Relaxed surfaces of Ge5As6O25 (R-3)

Miller indices refer to the conventional cell with roughly a = 8.3 Å, c = 25.6 Å. A slab's termination, or an adsorbate's site, needn't be the most stable one. Unless it was free, the lattice is the bulk crystal's, which may come from another functional.

A (11-20) slab (18 As, 15 Ge and 75 O atoms), relaxed in r2SCAN+rVV10:
108
Lattice="9.8582 0 0 3.0995 12.418 0 0 0 27.6626" pbc="T T F"
O 9.903 7.097 6.413
O 1.663 3.117 6.97
O 5.764 11.062 7.035
As 9.943 7.469 7.959
O 9.02 8.888 8.344
O 3.555 0.939 8.439
As 1.255 2.582 8.416
As 6.208 11.673 8.441
O 0.591 0.988 8.513
O 11.672 7.412 8.51
O 9.153 6.36 9.082
O 9.784 3.475 9.17
O 7.643 11.047 9.182
O 5.803 1.415 9.637
O 2.431 2.833 9.698
O 5.026 11.509 9.74
O 10.778 9.694 9.808
Ge 8.946 10.023 9.754
O 8.34 0.498 9.85
Ge 4.022 1.95 9.857
Ge 9.877 5.022 9.932
Ge 2.577 6.808 9.968
Ge 3.433 12.378 9.969
O 4.199 6.065 10.157
O 1.574 5.515 10.537
As 6.851 0.545 10.615
O 4.762 3.431 10.702
O 2.898 8.23 10.982
O 8.21 8.993 10.999
O 9.366 11.433 11.016
As 11.816 9.648 11.127
O 2.973 10.974 11.092
O 3.579 0.968 11.341
O 0.658 1.04 11.355
As 4.522 4.929 11.441
O 9.011 4.798 11.456
As 2.116 1.319 12.129
O 6.914 1.382 12.14
O 5.966 5.181 12.256
O 1.924 2.919 12.487
O 3.229 5.157 12.509
O 9.894 7.184 12.517
O 6.989 7.498 12.611
As 7.673 9.006 12.587
O 11.063 9.634 12.608
O 6.47 10.224 12.828
As 9.473 5.576 12.905
O 2.124 0.254 13.469
Ge 6.424 0.825 13.727
O 4.929 0 13.831
Ge 2.487 4.049 13.81
O 10.681 4.845 13.783
O 8.11 5.35 13.847
Ge 6.479 6.209 13.831
O 4.848 7.068 13.816
O 8.808 9.341 13.777
O 4.15 3.077 13.885
O 2.276 7.573 13.88
Ge 10.47 8.369 13.853
Ge 6.533 11.593 13.936
O 10.834 12.164 14.194
O 6.487 2.194 14.835
As 3.485 6.842 14.758
O 1.894 2.784 15.055
As 5.285 3.412 15.076
O 5.969 4.92 15.051
O 3.064 5.234 15.146
O 9.729 7.261 15.154
O 11.034 9.499 15.175
O 6.992 7.237 15.407
O 6.044 11.036 15.522
As 10.842 11.099 15.534
As 8.436 7.489 16.222
O 3.947 7.62 16.207
O 12.3 11.378 16.308
O 9.378 11.45 16.322
As 1.142 2.77 16.535
O 3.592 0.985 16.647
O 9.984 1.444 16.57
O 4.747 3.425 16.663
O 10.059 4.188 16.68
O 8.196 8.987 16.961
As 6.107 11.873 17.048
O 11.383 6.903 17.126
O 8.759 6.353 17.505
Ge 9.525 0.04 17.694
Ge 10.38 5.61 17.695
Ge 3.08 7.396 17.73
Ge 8.935 10.468 17.805
O 4.618 11.92 17.813
O 7.931 0.909 17.923
Ge 4.012 2.395 17.909
O 2.18 2.724 17.855
O 10.527 9.585 17.964
O 7.155 11.003 18.025
O 5.315 1.371 18.481
O 3.174 8.943 18.492
O 3.804 6.058 18.581
As 6.75 0.745 19.222
O 1.285 5.006 19.153
As 11.702 9.836 19.246
O 12.367 11.43 19.15
O 9.403 11.479 19.224
O 3.938 3.53 19.319
As 3.015 4.949 19.703
O 7.194 1.356 20.627
O 11.294 9.301 20.693
O 3.055 5.321 21.25

A (2-1-16) slab (24 As, 20 Ge and 100 O atoms), relaxed in r2SCAN+rVV10:
144
Lattice="12.799 0 0 -5.2058 13.1448 0 0 0 27.1411" pbc="T T F"
O 3.518 8.249 6.749
O 1.148 1.884 7.396
O 5.071 5.888 7.542
O 6.285 0.897 7.842
O -3.382 11.063 7.835
O 1.321 9.118 8.054
As 2.881 8.332 8.205
O 8.954 0.571 8.578
O 5.451 3.402 8.621
O 11.485 2.098 8.68
As 0.426 2.522 8.67
O 2.904 4.402 8.732
As 4.558 4.94 8.717
O -1.299 8.363 8.686
O 1.998 11.544 8.876
As 2.142 13.133 8.856
O 0.305 4.2 8.954
Ge 5.328 1.772 9.078
Ge -0.005 9.481 9.106
O 2.691 6.958 9.227
O 3.773 1.118 9.333
O 3.831 9.389 9.284
As -2.733 10.943 9.289
O -0.94 10.979 9.29
Ge 1.574 5.459 9.422
O 10.318 5.813 9.352
Ge 10.111 1.529 9.519
O 0.273 6.66 9.74
As -1.431 6.959 9.739
O 9.097 2.845 10.101
O 1.022 1.851 10.197
O 6.583 0.929 10.273
O 4.929 5.473 10.299
O -3.252 9.669 10.289
Ge 2.431 0.822 10.403
O -3.121 12.276 10.369
O 0.786 9.458 10.739
O 10.686 0.475 10.818
O 6.069 8.366 10.819
Ge 4.618 9.346 10.805
O 6.762 3.679 11.115
O 1.823 4.933 11.112
O 5.319 10.956 11.204
O -1.564 7.734 11.276
O 3.024 12.381 11.406
As 8.24 3.095 11.554
O 4.196 3.32 11.681
O 8.611 7.704 11.691
As 4.676 12.428 11.74
O 0.469 12.047 11.838
Ge 5.394 4.784 11.893
Ge -2.799 8.947 11.898
As 0.166 10.405 12.016
O 2.885 1.032 12.106
As 6.994 7.656 12.088
O 3.595 8.999 12.147
Ge 6.852 0.272 12.202
O 6.696 6.025 12.188
O -1.463 10.302 12.277
O 8.145 1.649 12.428
O 9.28 4.159 12.376
As 2.397 5.458 12.579
O 4.027 5.867 12.685
O 8.757 10.168 12.748
As 4.049 2.061 12.813
O 5.54 1.283 12.91
O 1.572 6.945 12.933
Ge 2.331 8.501 13.179
O 1.088 9.746 13.332
O 5.071 12.911 13.28
O 1.902 4.189 13.527
O 6.543 8.443 13.523
O 5.825 4.058 13.618
O -2.333 8.312 13.614
O 11.28 2.755 13.809
O 2.091 12.736 13.861
Ge 10.037 4.001 13.962
O -2.003 5.556 14.208
O 6.828 11.219 14.231
As 8.318 10.441 14.328
O 3.611 2.333 14.393
O 8.341 6.634 14.456
As 9.971 7.044 14.562
O 4.223 10.852 14.713
O 3.087 8.342 14.765
O 1.032 2.2 14.864
Ge 5.516 12.229 14.939
O 8.773 3.502 14.995
O 5.672 6.477 14.953
O -3.316 11.469 15.036
As -0.597 2.096 15.125
As 5.374 4.845 15.053
Ge 2.368 3.555 15.243
Ge 6.973 7.718 15.248
O 11.899 0.455 15.303
As 7.691 0.074 15.401
O 3.757 4.798 15.45
O 8.172 9.181 15.46
As 4.128 9.406 15.587
O 9.344 0.12 15.735
O 7.048 1.545 15.937
O 1.132 4.767 15.865
O -2.254 7.569 16.029
O 5.606 8.822 16.026
Ge 7.75 3.156 16.337
O 6.299 4.135 16.322
O 1.682 12.027 16.323
O 11.581 3.043 16.402
Ge -2.862 11.679 16.738
O 2.69 0.225 16.772
O 7.439 7.028 16.842
O 2.821 2.832 16.852
O -1.453 10.65 16.944
O 5.784 11.573 16.868
O 3.271 9.656 17.04
As 1 5.542 17.402
O -0.704 5.842 17.402
Ge 2.256 10.972 17.622
Ge -2.006 7.042 17.719
O 2.05 6.689 17.789
O -4.205 11.384 17.808
O 0.509 1.522 17.851
As 2.302 1.558 17.852
O 8.536 3.112 17.857
O 9.677 5.544 17.914
Ge -0.426 3.02 18.035
Ge 7.04 10.729 18.063
O -0.736 8.301 18.187
O 10.37 0.958 18.265
As 5.019 12.513 18.285
As 7.809 7.562 18.424
O 9.464 8.1 18.409
O 0.868 4.138 18.455
O 6.917 9.1 18.52
As -0.857 9.979 18.471
O 0.883 10.403 18.462
O 3.414 11.931 18.564
As 9.486 4.169 18.937
O 11.046 3.383 19.087
O 2.951 1.438 19.306
O 6.083 11.604 19.299
O 7.297 6.613 19.599
O -1.579 10.617 19.745
O 8.85 4.252 20.392

A (10-10) slab (30 As, 25 Ge and 125 O atoms), relaxed in r2SCAN+rVV10 with the first 66 atoms held:
180
Lattice="8.1627 0 0 0 25.9764 0 0 0 26.5887" pbc="T T F"
As 6.317 11.053 11.12
As 7.203 19.711 11.267
O 2.495 24.039 11.252
As 1.276 14.924 11.449
O 5.512 9.671 11.59
O 2.721 5.159 11.688
O 5.411 5.159 11.741
O 0.03 13.818 11.741
O 2.8 14.322 11.708
O 5.389 14.322 11.663
O 8.012 18.33 11.729
O 0.521 6.721 11.764
O 8.137 22.98 11.8
O 2.801 9.671 11.851
O 7.098 1.937 12.078
O 5.146 24.039 12.155
O 4.107 2.996 12.433
O 1.28 16.305 12.381
O 4.232 7.647 12.503
O 1.281 11.655 12.524
O 4.051 12.158 12.491
O 3.56 19.255 12.469
O 1.361 20.817 12.544
O 6.833 20.817 12.491
O 6.855 11.655 12.57
O 6.732 16.305 12.642
As 2.805 11.053 12.783
O 1.586 1.937 12.98
As 5.041 6.265 12.965
As 5.927 14.924 13.112
Ge 0 2.616 13.294
O 0 4.329 13.294
Ge 0 6.043 13.294
Ge 0 12.723 13.294
Ge 0 17.318 13.294
Ge 0 21.912 13.294
As 2.236 19.711 13.477
As 3.121 2.394 13.623
O 6.576 6.721 13.608
As 5.357 23.583 13.806
O 1.431 18.33 13.946
O 6.802 13.818 14.045
O 1.307 22.98 14.019
O 3.931 1.012 14.086
O 1.33 13.818 14.097
O 4.603 15.38 14.12
O 4.112 22.477 14.097
O 6.881 22.98 14.064
O 4.055 5.663 14.156
O 6.883 18.33 14.207
O 3.016 10.596 14.434
O 1.065 6.721 14.511
O 5.361 24.964 14.738
O 7.641 1.937 14.825
O 2.751 3.499 14.848
O 0.026 11.655 14.789
O 8.132 20.817 14.848
O 5.442 3.499 14.9
O 0.151 16.305 14.859
O 2.774 20.313 14.926
O 5.363 20.313 14.881
O 2.651 24.964 14.999
As 6.887 19.711 15.139
O 5.668 10.596 15.337
As 0.96 14.924 15.322
As 1.845 23.583 15.468
O 4.897 13.872 6.389
O 5.012 24.069 6.878
O 4.137 20.709 7.22
O 3.289 2.675 7.371
O 4.537 6.993 7.365
O 3.833 11.77 7.669
O 6.547 12.081 7.776
As 5.013 13.164 7.814
O 1.442 21.107 7.834
O 0.637 3.487 8.009
O 7.378 25.028 7.989
O 6.758 22.253 8.092
As 6.014 23.881 8.101
O 1.351 10.746 8.224
O 6.547 15.169 8.24
As 3.128 21.132 8.381
As 2.145 2.635 8.482
O 6.601 5.548 8.46
O 1.479 0.968 8.581
Ge 8.015 11.674 8.655
As 5.04 6.423 8.769
Ge 0.097 21.696 8.77
Ge 8.033 4.752 8.945
As 2.929 11.049 8.917
O 0.627 13.221 8.921
Ge 7.961 14.732 8.905
Ge 0.011 0.178 9.051
O 4.31 13.968 9.194
O 3.385 22.63 9.181
O 1.162 5.868 9.319
O 3.807 9.678 9.321
O 0.778 23.242 9.287
O 6.958 1.4 9.376
O 4.011 5.193 9.42
O 3.013 19.953 9.709
O 5.511 24.092 9.743
O 0.94 15.62 9.899
O 5.351 7.549 10.038
O 8.059 20.401 9.963
O 5.147 2.898 10.132
O 2.485 3.085 10.106
O 7.642 10.696 10.091
O 2.707 12.084 10.227
O 5.417 12.113 10.22
O 2.635 7.696 10.291
O 7.745 3.891 10.496
As 6.701 2.564 10.556
O 5.674 19.249 10.637
Ge 4.196 23.288 10.749
O 0.281 25.461 10.675
As 1.882 6.323 10.782
As 0.922 23.894 10.828
Ge 3.965 4.076 10.875
Ge 4.111 8.67 10.908
Ge 4.073 13.222 10.905
Ge 4.146 20.075 11.032
O 4.516 21.7 11.42
O 3.647 12.935 15.168
Ge 4.017 14.56 15.557
Ge 4.197 4.583 15.714
Ge 4.09 21.413 15.683
Ge 4.052 25.965 15.68
As 6.28 2.336 15.807
As 7.241 10.741 15.761
Ge 3.967 11.347 15.84
O 7.881 9.174 15.913
As 1.462 6.095 16.033
O 2.489 15.386 15.951
O 0.417 4.768 16.093
O 5.528 0.963 16.297
O 2.746 22.522 16.368
O 5.456 22.551 16.362
O 5.677 5.574 16.483
O 3.015 5.761 16.456
O 0.52 23.939 16.497
O 2.812 1.11 16.551
O 0.104 14.234 16.625
O 7.222 19.015 16.69
O 2.652 10.543 16.846
O 5.15 14.682 16.88
O 4.151 3.466 17.168
O 1.205 7.258 17.213
O 7.001 2.79 17.27
O 7.385 11.394 17.301
O 4.356 24.957 17.268
O 4.778 12.006 17.408
O 3.853 20.667 17.395
Ge 8.151 8.48 17.538
Ge 0.129 3.906 17.644
Ge 0.202 19.903 17.684
O 7.536 21.415 17.668
As 5.233 23.586 17.672
As 3.123 2.236 17.819
Ge 8.065 12.939 17.818
Ge 0.147 22.961 17.934
O 6.683 7.69 18.008
O 1.561 3.111 18.129
As 6.018 6.023 18.107
As 5.034 13.503 18.208
O 1.616 19.466 18.348
O 6.811 23.889 18.364
As 2.148 10.754 18.488
O 1.404 12.382 18.497
O 7.526 5.171 18.58
O 0.784 9.608 18.6
O 6.72 13.529 18.755
As 3.15 21.471 18.775
O 1.616 22.554 18.813
O 4.33 22.865 18.92
O 3.626 1.665 19.224
O 4.873 5.983 19.217
O 4.025 13.926 19.369
O 3.15 10.566 19.71
O 3.265 20.763 20.2

A (11-20) slab (30 As, 25 Ge and 125 O atoms), relaxed in r2SCAN+rVV10 with the first 64 atoms held:
180
Lattice="9.8582 0 0 3.0995 12.418 0 0 0 35.8253" pbc="T T F"
O 4.148 3.172 13.862
O 4.842 7.1 13.982
O 10.861 12.217 14.353
As 3.407 6.845 14.791
O 6.448 2.212 14.896
O 1.873 2.826 15.113
As 5.258 3.444 15.107
O 6.026 4.923 15.111
O 11.106 9.553 15.139
O 3.021 5.242 15.161
O 9.911 7.223 15.192
O 7.056 7.266 15.262
O 6.078 10.999 15.417
As 10.942 11.113 15.677
As 8.494 7.514 16.067
O 3.501 7.628 16.326
O 12.38 11.361 16.482
O 3.458 0.967 16.583
O 0.452 1.286 16.633
As 1.221 2.765 16.637
O 4.606 3.383 16.631
O 8.33 9.074 16.605
O 9.525 11.404 16.552
O 9.889 3.997 16.848
As 6.171 11.782 16.953
O 8.575 6.41 17.391
O 4.737 11.527 17.762
Ge 0 0 17.913
O 5.688 1.394 17.887
Ge 4.036 2.197 17.913
O 2.331 3.037 17.882
Ge 9.903 5.39 17.913
O 1.55 6.209 17.913
Ge 3.054 7.028 17.913
O 10.627 9.381 17.943
Ge 8.922 10.221 17.913
O 7.269 11.024 17.939
O 8.221 0.891 18.063
O 4.382 6.008 18.434
As 6.786 0.636 18.873
O 3.069 8.421 18.978
O 4.627 3.344 19.22
O 8.352 9.035 19.194
As 11.737 9.653 19.189
O 12.505 11.132 19.193
O 9.5 11.451 19.243
O 3.432 1.014 19.273
O 0.577 1.057 19.343
O 9.457 4.79 19.499
As 4.463 4.904 19.758
As 2.015 1.305 20.148
O 6.88 1.419 20.408
O 3.046 5.195 20.633
O 5.902 5.152 20.563
O 1.851 2.865 20.687
O 9.936 7.176 20.664
O 6.931 7.495 20.714
As 7.699 8.974 20.718
O 11.085 9.592 20.713
O 6.509 10.206 20.929
As 9.551 5.573 21.034
O 2.096 0.201 21.473
O 8.116 5.318 21.843
O 8.81 9.246 21.964
O 9.915 7.114 6.387
O 1.705 3.111 6.984
O 5.774 11.094 7.039
As 9.949 7.485 7.934
O 9.037 8.903 8.327
As 1.261 2.578 8.421
O 3.602 0.946 8.45
O 0.579 0.99 8.509
O 11.674 7.44 8.496
As 6.218 11.689 8.452
O 9.157 6.367 9.047
O 9.78 3.478 9.146
O 7.619 11.013 9.211
O 5.822 1.441 9.701
O 2.416 2.804 9.725
Ge 8.963 10.029 9.746
O 5.039 11.542 9.749
O 10.805 9.767 9.763
O 8.339 0.494 9.882
Ge 4.033 1.956 9.879
Ge 9.876 5.029 9.9
Ge 2.572 6.823 9.951
Ge 3.431 12.389 9.974
O 4.192 6.087 10.175
O 1.582 5.509 10.49
As 6.859 0.543 10.668
O 4.739 3.457 10.713
O 2.88 8.244 10.969
O 8.302 8.937 10.983
O 9.348 11.432 11.032
As 11.816 9.673 11.102
O 3.004 10.974 11.092
O 3.592 0.982 11.362
O 0.653 1.052 11.358
O 9.018 4.806 11.428
As 4.47 4.944 11.462
As 2.113 1.325 12.128
O 6.957 1.352 12.205
O 5.907 5.188 12.298
O 1.906 2.914 12.517
O 3.174 5.19 12.519
O 9.901 7.183 12.514
As 7.695 8.958 12.547
O 6.904 7.501 12.556
O 11.027 9.659 12.564
O 6.549 10.242 12.718
As 9.479 5.575 12.882
O 2.149 0.24 13.448
Ge 6.463 0.832 13.809
Ge 2.463 4.045 13.834
O 10.657 4.832 13.79
O 8.109 5.361 13.812
Ge 6.461 6.198 13.821
O 2.308 7.61 13.805
Ge 10.51 8.402 13.836
O 8.803 9.258 13.782
Ge 6.582 11.583 13.853
O 8.077 12.403 13.889
O 4.881 0.015 21.937
Ge 6.376 0.835 21.973
O 4.155 3.16 22.044
Ge 2.447 4.016 21.989
O 10.649 4.808 22.02
Ge 6.497 6.22 22.004
O 4.848 7.057 22.013
O 2.301 7.586 22.035
Ge 10.495 8.373 21.991
Ge 6.495 11.586 22.017
O 10.809 12.178 22.377
As 3.479 6.843 22.944
O 6.409 2.176 23.107
O 1.93 2.759 23.261
As 5.263 3.46 23.278
O 6.054 4.917 23.269
O 3.057 5.235 23.311
O 9.784 7.228 23.306
O 11.052 9.504 23.308
O 7.051 7.23 23.528
O 6.001 11.066 23.621
As 10.844 11.093 23.697
As 8.488 7.474 24.364
O 3.94 7.612 24.398
O 9.365 11.436 24.463
O 12.304 11.366 24.468
O 9.954 1.444 24.733
As 1.142 2.745 24.723
O 3.609 0.986 24.794
O 4.656 3.481 24.842
O 10.077 4.174 24.856
O 8.219 8.961 25.112
As 6.099 11.875 25.157
O 11.376 6.909 25.335
O 8.765 6.331 25.65
Ge 9.526 0.029 25.851
Ge 10.386 5.595 25.874
Ge 3.082 7.389 25.926
Ge 8.924 10.462 25.947
O 4.619 11.924 25.943
O 7.919 0.876 26.076
Ge 3.995 2.389 26.079
O 2.153 2.651 26.063
O 10.542 9.614 26.1
O 7.136 10.977 26.124
O 5.339 1.405 26.615
O 3.177 8.94 26.68
O 3.8 6.051 26.778
O 1.284 4.978 27.329
O 12.378 11.428 27.317
As 6.74 0.729 27.374
As 11.696 9.84 27.404
O 9.356 11.472 27.375
O 3.921 3.515 27.498
As 3.009 4.933 27.892
O 7.184 1.324 28.786
O 11.252 9.307 28.841
O 3.042 5.304 29.439
